Relaxed structures from a DFT study of randomly placed interstitial O atoms in RhAl (Pm-3m); 6.1 per 100 lattice sites

They can include metastable forms, forms that only their symmetry keeps from distorting, and reference structures, such as a clean host or a free molecule. Many lattices were held, and may come from another functional. Learned potentials proposed many of the starting structures, and made any amorphous part.

A periodic cell (106 Al, 13 O and 106 Rh atoms), relaxed in PBEsol with the lattice free:
225
Lattice="-0.0018 -11.9507 6.1467 2.9837 -5.975 -12.2951 15.0435 3.0016 3.0979" pbc="T T T"
Al 4.484 -7.411 -10.719
Rh 2.96 -8.941 -9.279
Rh 2.99 -5.93 -9.296
Rh 6.005 -5.87 -9.329
Rh 12.007 -5.96 -9.174
Rh 9.075 -5.884 -9.209
Rh 6.066 -8.795 -9.138
O 4.374 -11.916 -8.159
Al 4.44 -7.368 -7.807
Al 4.45 -4.384 -7.784
Al 4.578 -10.191 -7.682
Al 7.614 -7.342 -7.738
Al 16.497 -4.462 -7.678
Al 7.576 -4.373 -7.728
Al 13.516 -4.431 -7.666
Al 4.519 -13.619 -7.587
Al 10.542 -10.45 -7.607
Al 7.592 -10.296 -7.552
Al 13.485 -7.454 -7.641
Al 10.533 -7.427 -7.627
Al 10.621 -4.547 -7.63
O 9.737 -2.974 -7.645
Rh 5.959 -5.823 -6.588
Rh 6.042 -8.517 -6.292
Rh 2.961 -2.976 -6.261
Rh 14.914 -8.956 -6.215
Rh 3.078 -8.923 -6.242
Rh 3.016 -5.935 -6.201
Rh 9.071 -5.906 -6.167
Rh 15.004 -5.945 -6.158
Rh 5.998 -2.952 -6.192
Rh 15.076 -2.957 -6.244
Rh 5.996 -15.033 -6.122
Rh 2.966 -14.941 -6.118
Rh 9.051 -11.923 -6.101
Rh 12.057 -11.929 -6.097
Rh 9.043 -8.892 -6.111
Rh 11.999 -8.933 -6.114
Rh 12.05 -5.963 -6.111
Rh 12.085 -2.984 -6.12
Rh 6.106 -12.294 -6.027
Rh 3.06 -11.956 -5.794
Rh 8.932 -2.979 -5.743
O 6.072 -10.356 -5.372
Al 7.496 -16.43 -4.666
O 6.601 -5.991 -4.65
Al 1.442 -4.484 -4.701
Al 4.525 -4.48 -4.722
Al 16.581 -4.453 -4.666
Al 13.537 -1.484 -4.725
Al 16.564 -1.437 -4.683
Al 4.5 -16.42 -4.647
Al 7.539 -13.474 -4.584
Al 10.554 -13.404 -4.625
Al 13.545 -13.423 -4.569
Al 16.468 -10.621 -4.579
Al 10.538 -10.437 -4.611
Al 13.537 -10.411 -4.597
Al 13.538 -7.464 -4.6
Al 4.554 -7.427 -4.62
Al 10.513 -7.405 -4.59
Al 16.492 -7.235 -4.58
Al 13.495 -4.465 -4.642
Al 10.495 -1.49 -4.61
Al 4.53 -13.481 -4.529
Al 4.504 -10.469 -4.502
Al 7.64 -10.444 -4.492
O 17.001 -8.933 -4.52
Al 7.613 -7.506 -4.537
Al 10.513 -4.49 -4.543
Al 7.51 -4.424 -4.484
Rh 15.096 -2.953 -3.452
Rh 9.005 -14.946 -3.411
Rh 2.977 -3.019 -3.432
Rh 3.046 -5.988 -3.216
Rh 14.966 -5.907 -3.166
Rh 2.981 -14.918 -3.121
Rh 6.018 -14.924 -3.068
Rh 12.071 -14.911 -3.109
Rh 9.04 -11.981 -3.063
Rh 12.046 -11.924 -3.098
Rh 9.09 -8.945 -3.124
Rh 12.009 -8.936 -3.103
Rh 12.017 -5.958 -3.08
Rh 6.034 -2.995 -3.122
Rh 11.932 -2.957 -3.125
Rh 15.049 -14.91 -3.047
Rh 6.047 -12.005 -2.963
Rh 3.031 -11.937 -2.964
Rh 15.014 -11.927 -3.046
Rh 3.392 -8.946 -3.007
Rh 14.927 -8.941 -2.969
Rh 9.052 -5.939 -2.952
Rh 6.161 -8.901 -2.925
Rh 8.982 -2.979 -2.916
Rh 6.066 -5.976 -2.677
Al 1.504 -4.657 -1.7
Al 16.531 -4.33 -1.672
Al 16.523 -13.417 -1.552
Al 10.57 -10.473 -1.606
Al 1.41 -7.617 -1.614
Al 16.493 -7.507 -1.554
Al 10.57 -7.422 -1.565
O 3.991 -3.036 -1.584
O 14.152 -2.979 -1.614
Al 1.506 -1.398 -1.621
Al 13.382 -1.34 -1.553
Al 4.508 -13.448 -1.519
Al 7.516 -13.437 -1.49
Al 13.523 -13.449 -1.548
Al 10.59 -13.337 -1.548
Al 1.485 -10.498 -1.535
Al 4.57 -10.488 -1.48
Al 7.531 -10.481 -1.526
Al 13.517 -10.419 -1.531
Al 16.51 -10.422 -1.476
Al 4.616 -7.558 -1.452
Al 13.496 -7.462 -1.538
Al 13.384 -4.601 -1.506
Al 10.521 -4.446 -1.481
Al 7.502 -1.509 -1.481
Al 10.505 -1.533 -1.484
Al 4.573 -1.351 -1.483
Al 7.564 -7.468 -1.431
Al 4.546 -4.701 -1.44
Al 7.511 -4.423 -1.393
O 1.637 -3.038 -0.914
O 16.554 -5.89 -0.768
Rh 9.148 -8.98 -0.328
Rh 2.942 -6.229 -0.335
Rh 12.035 -11.943 -0.11
Rh 2.923 -9.098 -0.092
Rh 14.924 -0.038 -0.064
Rh 2.998 -11.993 0.017
Rh 9.014 -11.957 0.008
Rh 15.032 -11.918 -0.04
Rh 12.043 -8.957 -0.024
Rh 15.037 -8.921 0.044
Rh 0.007 -0.02 -0.017
Rh 3.03 0.019 -0.025
Rh 6.066 0.011 0.027
Rh 9.048 -0.022 0.048
Rh 6.015 -11.944 0.055
Rh 5.96 -8.997 0.084
Rh 9.029 -5.99 0.073
Rh 11.906 -5.98 0.059
Rh 14.67 -5.976 0.147
Rh 9.018 -2.984 0.088
Rh 11.938 -2.982 0.123
Rh 6.027 -5.986 0.156
Rh 6.112 -2.965 0.227
Rh 14.968 -3.05 0.276
Rh 3.257 -2.672 0.402
Rh 11.988 -0.05 0.398
O 2.985 -4.645 0.959
Al 1.457 -13.483 1.477
Al 4.532 -13.449 1.491
Al 1.508 -10.475 1.539
Al 10.492 -10.423 1.481
Al 13.553 -10.411 1.482
Al 16.525 -10.433 1.537
Al 1.279 -7.585 1.479
Al 1.301 -4.44 1.545
Al 7.595 1.485 1.519
Al 7.47 -13.43 1.63
Al 7.464 -10.589 1.584
Al 4.482 -10.452 1.554
O 8.29 -8.989 1.56
Al 10.507 -7.485 1.566
Al 13.447 -7.503 1.588
Al 7.517 -7.361 1.627
Al 7.571 -4.487 1.626
Al 10.482 -4.49 1.598
Al 13.414 -4.493 1.643
Al 7.565 -1.471 1.607
Al 10.482 -1.521 1.646
Al 13.495 -1.528 1.631
Al 10.52 1.517 1.625
Al 13.547 1.519 1.573
Al 4.678 -7.519 1.655
O 2.961 -7.023 1.652
Al 4.64 -4.46 1.745
Al 4.666 -1.348 1.692
Rh 12.029 -11.969 2.681
Rh 3.01 -12.012 3.031
Rh 14.995 -11.959 2.99
Rh 12.014 -8.936 3.006
Rh 6.001 -11.958 3.117
Rh 9.047 -11.936 3.115
Rh 15.033 -8.965 3.094
Rh 11.979 -5.984 3.135
Rh 14.972 -6.045 3.115
Rh 9.017 -2.978 3.146
Rh 11.956 -3.006 3.116
Rh 15.006 -3.016 3.06
Rh 14.787 -0.002 3.134
Rh 2.975 -9.082 3.166
Rh 5.986 -9.006 3.191
Rh 6.12 -5.967 3.169
Rh 9.057 -5.993 3.16
Rh 6.11 -2.943 3.191
Rh 11.945 0.009 3.192
Rh 9.078 -8.961 3.469
Rh 3.368 -5.868 3.482
O 12.075 -11.255 4.61
Al 1.51 -10.494 4.629
Al 4.49 -10.471 4.631
Al 13.651 -10.374 4.604
Al 13.493 -7.498 4.639
Al 13.452 -4.53 4.58
Al 13.422 -1.479 4.591
Al 7.527 -10.503 4.672
Al 10.47 -10.443 4.744
Al 4.585 -7.561 4.689
Al 10.586 -7.477 4.702
Al 7.532 -7.446 4.703
Al 10.509 -4.477 4.656
Rh 14.857 -2.992 5.85
Rh 6.057 -8.986 6.114
Rh 15.045 -8.963 6.162
Rh 12.032 -5.966 6.186
Rh 15.014 -5.994 6.194
Rh 9.069 -8.947 6.259
Rh 12.054 -8.917 6.279
Al 13.557 -7.478 7.731

A periodic cell (106 Al, 13 O and 106 Rh atoms), relaxed in PBEsol with the lattice free:
225
Lattice="-3.0525 12.0619 6.0725 3.0048 -6.017 12.0935 15.1323 2.9988 -0.0319" pbc="T T T"
Rh 15.145 3.032 0.424
Al 7.526 1.506 1.511
Al 10.544 1.546 1.479
Al 7.624 4.534 1.517
Al 10.578 4.514 1.488
Al 4.487 1.535 1.58
Al 1.534 1.57 1.633
Al 13.569 4.551 1.553
Rh 6.037 0.031 3.014
Rh -0.031 3.038 3.049
Rh 9.037 2.968 2.997
Rh 12.066 3.003 2.988
Rh 2.643 6.035 2.997
Rh 6.397 6.042 2.98
Rh 9.159 6.001 3.006
Rh 12.108 6.01 2.965
Rh -0.141 6.054 3.049
Rh 3.031 0.057 3.066
Rh 6.04 3.049 3.123
Rh 15.16 3.023 3.129
Rh 2.997 3.067 3.092
O 4.525 6.028 3.852
Al 10.648 7.512 4.334
Al 10.486 4.371 4.435
Al 4.551 -1.44 4.479
Al 4.542 1.514 4.544
Al 7.518 1.489 4.53
Al 10.529 1.474 4.502
Al 13.568 1.535 4.503
Al 13.677 4.437 4.462
Al 13.619 7.544 4.498
Al 7.489 10.614 4.519
Al 10.533 10.682 4.516
Al 1.529 -1.496 4.559
Al 1.52 1.527 4.571
Al 4.553 4.411 4.644
Al 1.439 4.526 4.585
Al 7.561 4.459 4.557
Al -1.54 7.621 4.557
Al 1.455 7.583 4.565
Al 7.596 7.557 4.582
Al 4.524 7.665 4.591
Rh 12.059 5.584 5.714
Rh 12.036 2.864 5.941
Rh 3.034 0.028 6.049
Rh 9.036 -0.014 5.997
Rh 12.049 -0.036 5.982
Rh 15.007 0.208 6.018
Rh 9.012 2.882 6.047
Rh 0.036 2.967 5.967
Rh 3.062 3.004 6.038
Rh 9.046 5.725 6.026
O 10.147 7.551 6.027
Rh 3.002 9.054 6.006
Rh 6 9.083 6.014
Rh 8.938 9.345 6.026
Rh 12.034 9.488 6.03
Rh 5.968 12.101 6.031
Rh 8.974 12.205 6.045
Rh 6.037 -0.012 6.056
Rh 6.059 2.978 6.084
Rh 15.14 3.021 6.051
Rh 2.992 6.034 6.084
Rh 6.106 6.042 6.105
Rh 0.033 6.131 6.073
O 12.694 7.507 6.077
Rh -0.001 9.118 6.075
Rh 2.977 12.028 6.117
Rh -0.056 12.073 6.146
Rh 12.053 12.256 6.077
Al 7.561 -1.489 7.408
Al 10.622 -1.444 7.448
Al 1.547 1.488 7.532
Al 10.576 1.459 7.533
Al 13.559 1.506 7.528
Al 10.473 4.363 7.548
Al 13.652 4.425 7.488
Al 1.586 4.473 7.466
Al 4.577 4.529 7.53
Al 4.538 7.537 7.503
Al 1.552 7.59 7.517
Al 7.502 7.552 7.525
Al -1.536 7.725 7.503
Al 4.496 10.569 7.523
Al 7.454 10.64 7.522
Al 10.437 10.756 7.495
Al 1.505 -1.513 7.553
Al 4.502 -1.472 7.57
Al 7.537 1.436 7.599
Al 4.558 1.494 7.552
Al 7.531 4.475 7.559
Al 13.681 7.66 7.587
Al 1.502 10.595 7.563
Al 10.5 13.594 7.631
Al -1.517 10.562 7.694
O 12.043 5.243 7.769
Al 10.406 7.612 7.756
Rh -0.034 2.98 8.756
Rh 3.028 9.075 8.941
Rh 11.637 9.277 8.925
Rh 2.95 -2.986 9.027
Rh 12.107 -0.069 9.048
Rh 15.086 -0.014 9.026
Rh 3.181 3.001 8.978
Rh 15.107 2.99 9.045
Rh 0.403 5.942 8.998
Rh 3.159 6.023 9.018
Rh 8.97 5.996 9.035
Rh 5.976 9.071 8.984
Rh 8.848 9.117 8.997
O 13.61 9.723 8.993
Rh 5.976 12.088 9.042
O 7.512 -2.146 9.118
Rh 2.988 0.006 9.065
Rh 5.929 0.037 9.096
Rh 9.153 0.036 9.059
Rh 12.069 2.767 9.058
Rh 6.1 3.009 9.072
Rh 9.051 2.983 9.075
Rh 6.042 6.02 9.056
Rh 0.07 9.164 9.073
Rh 8.951 12.107 9.065
Rh 11.974 12.158 9.117
Rh 12.1 6.644 9.262
Rh 5.683 -3.039 9.519
O 12.098 4.77 10.245
O 8.982 -3.676 10.533
Al 1.772 4.621 10.541
Al 14.061 7.433 10.493
Al 4.558 7.523 10.493
Al 7.456 7.537 10.52
Al 1.567 7.559 10.52
Al 10.211 7.565 10.52
Al 4.523 10.593 10.48
Al 7.451 10.573 10.536
Al 13.827 10.653 10.52
Al 10.579 -1.496 10.575
Al 13.569 -1.52 10.58
Al 16.544 -1.419 10.591
Al 1.574 1.319 10.572
Al 4.53 1.517 10.584
Al 7.55 1.467 10.575
Al 10.565 1.476 10.604
Al 13.604 1.489 10.58
Al 16.606 1.466 10.551
O 1.034 2.998 10.637
Al 4.593 4.491 10.556
Al 7.519 4.488 10.567
Al 10.374 4.469 10.591
Al 13.824 4.515 10.586
Al 10.45 10.579 10.582
Al 4.398 -1.433 10.708
Al 4.411 -4.585 10.762
Al 7.496 -1.423 10.781
Rh 12.163 8.396 11.486
Rh 3.049 9.112 11.718
Rh 0.218 5.97 11.948
Rh 5.964 9.066 11.947
Rh 3.144 5.998 12.041
Rh 8.874 9.066 12.001
O 12.841 10.323 11.959
Rh 12.016 -3.006 12.1
Rh 15.103 -2.965 12.144
Rh 2.961 0.028 12.14
Rh 6.001 0.038 12.137
Rh 9.055 0.02 12.098
Rh 12.098 -0.035 12.068
Rh 15.082 0.015 12.079
Rh 6.086 3.003 12.095
Rh 9.048 2.988 12.11
Rh 15.104 2.998 12.094
Rh 6.057 5.998 12.05
Rh 9.007 5.968 12.085
Rh 0.109 9.134 12.08
Rh 2.946 -2.966 12.195
Rh 12.074 2.906 12.185
Rh 3.163 2.998 12.158
Rh 5.982 -2.957 12.253
Rh 11.991 5.858 12.295
Rh 14.957 5.968 12.4
Rh 8.994 -2.9 12.451
O 11.342 9.026 13.395
Al 4.606 7.446 13.546
Al 1.512 7.537 13.538
Al 7.593 7.461 13.499
Al 4.425 -1.492 13.639
Al 4.47 1.543 13.619
Al 7.542 1.503 13.622
Al 10.625 1.517 13.598
Al 13.591 1.502 13.599
Al 16.567 1.526 13.614
Al 1.593 4.502 13.559
Al 4.521 4.522 13.63
Al 7.526 4.488 13.619
Al 10.48 7.445 13.556
Al 13.471 7.51 13.574
Al 10.475 10.612 13.585
Al 13.604 10.623 13.584
Al 7.484 -1.419 13.727
Al 1.475 1.55 13.659
Al 10.527 4.468 13.654
Al 13.522 4.478 13.698
O 3.089 8.475 13.679
Rh -0.03 5.989 14.654
Rh 6.272 9.031 14.695
Rh 6.013 2.984 15.116
Rh 9.045 3.008 15.12
Rh 15.069 3.056 15.121
Rh 6.026 5.972 15.051
Rh 9.026 6.03 15.112
Rh 2.987 3.025 15.16
Rh 12.053 3.031 15.182
Rh 2.964 5.99 15.21
Rh 12.018 6.095 15.189
Rh 15.069 6.097 15.198
Rh 9.015 9.023 15.157
Rh 12.084 9.07 15.348
Al 4.515 4.566 16.626
Al 7.491 4.558 16.606
O -0.199 6.501 16.626
Al 7.541 7.517 16.607
Al 10.503 7.604 16.647
Al 1.495 4.537 16.655
Al 4.363 7.454 16.726
Al 13.616 7.658 16.662

A periodic cell (106 Al, 13 O and 106 Rh atoms), relaxed in PBEsol with the lattice free:
225
Lattice="-0.0186 -6.1299 12.0427 -8.9921 9.1881 6.0322 -11.9904 -9.2023 -2.9963" pbc="T T T"
Al -10.411 -7.827 -1.534
Al -13.509 -7.72 -1.459
O -11.103 -6.173 -1.443
Rh -6.027 -3.13 -0.074
Rh -11.93 -9.124 -0.018
Rh -15.009 -6.169 0.05
Rh -8.948 -6.199 0.11
Rh -9.011 -3.192 0.079
Rh -12.07 -6.189 0.39
Al -4.549 -4.674 1.438
Al -13.418 -1.528 1.438
Al -1.501 -1.435 1.404
Al -7.538 -4.753 1.477
Al -16.524 -4.64 1.482
Al -10.558 -4.608 1.512
Al -10.561 -1.573 1.545
Al -7.491 -1.554 1.536
Al -4.606 -1.523 1.518
Al -4.549 1.554 1.52
Al -10.473 -7.78 1.554
Al -13.578 -7.746 1.564
Al -13.51 -4.654 1.592
O -14.989 -1.515 2.337
Rh -6.145 -3.283 2.71
Rh -9.009 2.757 2.931
Rh -12.142 -9.257 2.951
Rh -8.865 -6.552 3.042
Rh -15.075 -6.254 3.038
Rh -5.987 -6.225 3.017
Rh -3.385 -3.147 2.974
Rh -17.954 -3.035 3.014
Rh -9.017 -2.819 3.046
O -1.512 -2.242 3.008
Rh -17.916 0.017 2.969
Rh -9.006 0 2.953
Rh -12.028 0.064 2.993
Rh -6.044 0.149 2.963
Rh -3.111 0.085 3.013
Rh -6.059 3.125 3.024
Rh -15.035 -3.44 3.057
Rh -12.109 -2.994 3.075
Rh -14.971 0.41 3.058
Rh -12.142 -6.283 3.166
O -9.848 -4.72 3.155
O -10.14 -9.267 4.405
Al -10.531 -10.97 4.487
Al -13.553 -10.748 4.506
Al -10.535 -7.567 4.547
Al -13.532 -4.692 4.517
Al -7.584 -4.652 4.527
Al -4.738 -4.533 4.467
O -6.061 -2.24 4.53
Al -19.426 -1.498 4.478
Al -16.432 -1.531 4.493
Al -13.515 -1.412 4.467
Al -10.5 -1.413 4.481
Al -7.631 -1.401 4.523
Al -4.483 -1.412 4.492
Al -10.495 1.542 4.507
Al -7.507 1.541 4.529
Al -16.511 1.602 4.535
Al -13.44 1.627 4.527
Al -4.568 1.558 4.513
Al -13.484 4.61 4.513
Al -13.592 -7.795 4.551
Al -7.43 -7.768 4.585
Al -16.487 -4.659 4.56
Al -1.585 -1.437 4.608
Al -10.579 4.656 4.603
Al -7.417 4.666 4.572
Al -10.68 -4.587 4.766
Rh -17.907 -0.026 5.931
Rh -12.007 -12.274 5.953
Rh -15.051 -9.314 6.009
Rh -9.038 -6.206 6.029
Rh -14.981 -6.109 6.031
Rh -6.047 -6.141 6.029
Rh -17.857 -3.071 5.992
Rh -14.897 -3.021 5.983
Rh -9.022 -3.044 6.006
Rh -3.071 -2.976 5.968
Rh -11.998 -2.607 5.984
Rh -14.939 0.031 5.986
Rh -9.013 0.042 6.014
Rh -3.12 0 6.023
Rh -6.05 0.136 6.049
Rh -11.98 0.154 6.003
Rh -14.955 3.045 5.998
Rh -11.976 3.107 5.996
Rh -6.028 3.111 6.021
Rh -12.124 -9.36 6.111
Rh -12.087 -6.582 6.086
Rh -8.993 3.024 6.051
Rh -12.018 6.131 6.081
Rh -8.993 6.221 6.09
Rh -8.937 -9.231 6.256
Rh -6.058 -3.179 6.391
O -11.818 -4.587 6.538
Al -1.416 -4.309 7.421
Al -16.358 -1.567 7.442
Al -13.534 -10.848 7.488
Al -10.5 -10.75 7.518
Al -16.511 -7.662 7.47
Al -7.5 -7.684 7.54
Al -16.447 -4.534 7.467
Al -13.433 -4.524 7.497
Al -19.411 -1.499 7.514
Al -7.523 -1.476 7.537
Al -4.541 -1.548 7.529
Al -13.489 -1.428 7.543
Al -10.474 -1.434 7.539
Al -16.381 1.466 7.472
Al -13.463 1.556 7.535
Al -10.508 1.587 7.527
Al -7.502 1.554 7.536
Al -10.475 4.614 7.494
Al -7.452 4.601 7.465
Al -13.498 -7.867 7.58
Al -10.517 -7.778 7.608
Al -4.658 -7.672 7.636
Al -7.586 -4.67 7.576
Al -4.525 -4.653 7.594
Al -4.51 1.527 7.556
Al -10.371 -4.635 7.655
O -15.026 -7.693 8.554
Rh -12.031 -12.327 8.731
Rh -17.735 -0.122 8.783
Rh -8.944 -12.281 8.929
Rh -20.943 -3.042 8.942
Rh -11.998 3.101 8.939
Rh -12.007 -15.287 9.032
Rh -6.037 -9.207 9.047
Rh -9.031 -6.265 9.029
Rh -17.895 -6.106 9.033
Rh -14.953 -5.71 9.029
Rh -17.923 -3.06 8.999
Rh -3.067 -3.124 9.045
Rh -14.941 -2.957 9.022
Rh -11.978 -2.984 9.036
Rh -9.009 -2.967 8.978
Rh -14.893 0.013 9.042
Rh -5.956 -0.007 8.973
Rh -9.045 0.067 8.959
Rh -8.966 3.121 8.98
Rh -5.977 3.075 9.019
Rh -8.614 6.085 9.015
Rh -14.896 -9.665 9.139
Rh -12.009 -9.333 9.109
Rh -8.986 -9.262 9.101
Rh -12.042 -6.232 9.07
Rh -6.092 -6.155 9.07
Rh -6.045 -3.101 9.145
Rh -11.987 0.068 9.056
Rh -3.198 -6.134 9.352
Al -10.481 1.661 10.42
Al -10.42 4.746 10.371
Al -10.568 -7.769 10.53
Al -7.512 -7.748 10.545
Al -19.464 -4.611 10.489
Al -10.621 -4.623 10.455
Al -7.465 -4.614 10.507
Al -1.547 -4.637 10.506
Al -16.475 -4.515 10.542
Al -13.512 -1.564 10.497
Al -7.492 -1.571 10.5
Al -4.51 -1.624 10.543
Al -16.459 -1.52 10.529
Al -10.522 -1.512 10.482
Al -7.496 1.717 10.483
Al -7.396 4.603 10.539
Al -13.447 -10.897 10.64
Al -7.547 -10.78 10.561
Al -10.427 -10.648 10.567
Al -13.479 -7.734 10.578
Al -4.583 -7.708 10.615
Al -16.407 -7.629 10.574
Al -4.588 -4.584 10.64
Al -13.436 -4.539 10.553
Al -13.456 1.542 10.608
O -7.474 0.087 11.228
O -9.05 -4.565 11.368
Rh -12.01 3.493 11.667
Rh -8.948 3.139 11.927
Rh -14.989 -9.268 12.021
Rh -11.992 -6.164 12.05
Rh -17.923 -6.095 12.014
Rh -14.957 -6.076 11.956
Rh -17.969 -3.057 12.007
Rh -14.984 -3.045 12.046
Rh -12.033 -9.267 12.101
Rh -9.05 -6.526 12.052
Rh -3.089 -6.168 12.143
Rh -6.088 -6.149 12.052
Rh -3.01 -3.221 12.092
Rh -11.961 -3.136 12.058
Rh -6.061 -3.043 12.099
Rh -12.111 -0.392 12.056
Rh -14.978 -0.063 12.066
Rh -9.388 0.131 12.056
Rh -9.025 -2.645 12.156
Rh -5.621 -0.026 12.161
O -12.31 1.601 12.426
Al -16.563 -7.663 13.458
Al -19.442 -4.621 13.5
Al -16.477 -4.55 13.488
Al -10.532 -4.649 13.506
Al -7.528 -4.607 13.5
Al -13.467 -4.547 13.505
Al -10.685 1.557 13.482
Al -7.485 1.655 13.473
Al -16.469 -1.551 13.57
Al -13.529 -1.576 13.62
Al -4.492 -1.64 13.633
Al -7.479 -1.388 13.568
O -11.141 3.297 13.601
Al -10.53 -1.47 13.664
Rh -9.035 0.458 14.967
Rh -14.989 -2.966 15.081
Rh -11.975 -3.046 15.058
Rh -12.027 0.01 15.117
Rh -6.033 0.057 15.057
Rh -8.9 3.194 15.062
O -9.028 -1.471 15.741
Al -10.549 1.577 16.604
Al -7.487 1.61 16.566
